Relaxed structures: I4/mmm Ba2SnO4(001) on Fd-3m C(100)

2 cells of Ba2SnO4(001) on 5 of C(100), with [110] along [01-3]; the film is strained by −4.0% and −4.0% in the plane and +3.3% along its normal. The learned potential PET-MAD placed the film on the substrate, for up to three pairs of terminations. DFT then relaxed up to 6 Å on each side of the interface, with the rest of the substrate held and the rest of the film rigid, and the same atoms of each slab alone.

The interface (12 Ba, 80 C, 10 H, 24 O and 6 Sn atoms), relaxed in r2SCAN+rVV10:
132
Lattice="2.5165 5.0329 0 -5.0329 2.5165 0 0 0 50.4" pbc="T T F"
H -0.246 1.26 7.618
H -2.762 3.776 7.618
H -0.246 3.776 7.618
H -2.762 6.292 7.618
H -0.246 6.293 7.618
H -1.362 1.256 8.383
H -3.878 3.772 8.383
H -1.362 3.772 8.383
H 1.154 3.772 8.383
H -1.362 6.288 8.383
C -2.368 1.259 8.635
C 0.148 1.259 8.635
C -2.368 3.776 8.635
C 0.148 3.776 8.635
C -2.368 6.292 8.635
C -2.522 2.517 9.47
C -0.005 2.517 9.47
C -2.522 5.034 9.47
C -0.005 5.033 9.47
C 2.511 5.034 9.47
C -3.776 2.517 10.369
C -1.26 2.517 10.369
C 1.256 2.517 10.369
C -1.26 5.033 10.369
C 1.256 5.033 10.369
C -1.258 1.258 11.252
C -3.774 3.774 11.252
C -1.258 3.775 11.252
C 1.259 3.775 11.252
C -1.258 6.291 11.252
C -2.517 1.258 12.14
C 0 1.258 12.14
C -2.517 3.774 12.14
C 0 3.774 12.14
C -2.517 6.291 12.14
C 0 0 13.026
C -2.517 2.517 13.026
C 0 2.517 13.026
C -2.517 5.033 13.026
C 0 5.033 13.026
C -3.775 2.517 13.916
C -1.258 2.517 13.916
C 1.258 2.517 13.916
C -1.258 5.033 13.916
C 1.258 5.033 13.916
C -1.258 1.258 14.806
C -3.775 3.775 14.806
C -1.258 3.775 14.806
C 1.258 3.775 14.806
C -1.258 6.291 14.806
C -2.516 1.258 15.695
C 0 1.258 15.695
C -2.517 3.775 15.695
C 0 3.775 15.695
C -2.517 6.291 15.695
C 0 0 16.585
C -2.517 2.517 16.585
C 0 2.517 16.585
C -2.517 5.033 16.585
C 0 5.033 16.585
C -3.775 2.517 17.475
C -1.258 2.517 17.475
C 1.258 2.517 17.475
C -1.258 5.033 17.475
C 1.258 5.033 17.475
C -1.262 1.258 18.372
C -3.779 3.778 18.354
C -1.251 3.763 18.373
C 1.253 3.787 18.373
C -1.257 6.288 18.35
C -2.522 3.744 19.219
C -2.51 6.32 19.221
C 0 1.3 19.264
C 0 3.774 19.319
C -0.007 6.249 19.262
C -2.517 5.033 20.022
C 0.021 0.089 20.121
C -2.535 2.426 20.117
C 0.02 2.534 20.235
C -0.017 5.013 20.237
C -3.773 2.516 21.061
C -1.318 2.463 21.108
C -3.676 5.041 21.064
C -1.356 5.023 21.06
C 1.301 5.081 21.122
C -1.835 3.749 21.742
C -3.224 3.762 21.742
C 1.837 3.797 21.741
C -1.802 6.302 21.754
C -1.187 1.263 21.95
Ba -0.701 1.226 24.899
O -3.237 2.487 24.926
O 0.547 3.74 24.905
Ba -1.963 5.003 24.9
Sn -3.223 2.483 27.006
O -1.259 2.885 27.004
Sn 0.551 3.741 27.003
O -3.612 4.452 26.993
O -0.312 5.549 26.995
O -2.671 7.11 27.015
Ba -0.709 1.226 29.055
O -3.222 2.485 29.126
O 0.549 3.739 29.126
Ba -1.966 5.002 29.053
O -0.715 1.231 31.746
O -1.973 5.006 31.746
Ba -3.229 2.489 31.834
Ba 0.545 3.748 31.834
Sn -0.715 1.231 33.87
O -1.343 3.119 33.869
O -3.86 4.377 33.87
Sn -1.973 5.006 33.87
O -0.086 5.636 33.87
O -2.601 6.894 33.869
Ba -3.23 2.489 35.904
Ba 0.544 3.748 35.904
O -0.716 1.231 35.995
O -1.974 5.006 35.995
O -3.232 2.493 38.59
O 0.543 3.751 38.59
Ba -0.716 1.231 38.679
Ba -1.974 5.005 38.679
Sn -3.232 2.49 40.712
O -1.345 3.119 40.712
Sn 0.543 3.749 40.712
O -3.861 4.378 40.711
O -0.086 5.636 40.711
O -2.603 6.894 40.712
Ba -0.713 1.231 42.75
Ba -1.971 5.005 42.75
O -3.234 2.49 42.798
O 0.541 3.748 42.798

The strained slab of I4/mmm Ba2SnO4(001) alone (12 Ba, 24 O and 6 Sn atoms), relaxed in r2SCAN+rVV10:
42
Lattice="2.5165 5.0329 0 -5.0329 2.5165 0 0 0 32" pbc="T T F"
Ba -0.752 1.276 7.078
O -3.269 2.535 7.056
O 0.506 3.793 7.056
Ba -2.01 5.051 7.078
Sn -3.268 2.535 9.144
O -1.288 2.885 9.142
Sn 0.506 3.793 9.144
O -3.62 4.515 9.142
O 2.301 4.7 9.143
O -0.402 5.588 9.142
Ba -0.752 1.277 11.217
Ba -2.011 5.051 11.217
O -3.269 2.535 11.269
O 0.506 3.793 11.269
O -0.753 1.276 13.906
O -2.012 5.051 13.906
Ba -3.268 2.534 13.994
Ba 0.507 3.792 13.994
Sn -0.753 1.276 16.029
O -1.381 3.164 16.029
O -3.899 4.422 16.03
Sn -2.011 5.051 16.029
O -0.124 5.68 16.03
O -2.639 6.938 16.029
Ba -3.269 2.534 18.064
Ba 0.506 3.792 18.064
O -0.754 1.276 18.154
O -2.012 5.051 18.154
O -3.27 2.538 20.75
O 0.505 3.796 20.75
Ba -0.754 1.276 20.839
Ba -2.012 5.05 20.839
Sn -3.27 2.535 22.871
O -1.383 3.164 22.872
Sn 0.504 3.793 22.871
O -3.899 4.422 22.871
O -0.125 5.681 22.871
O -2.641 6.939 22.872
Ba -0.752 1.275 24.91
Ba -2.01 5.05 24.91
O -3.272 2.535 24.958
O 0.503 3.793 24.958
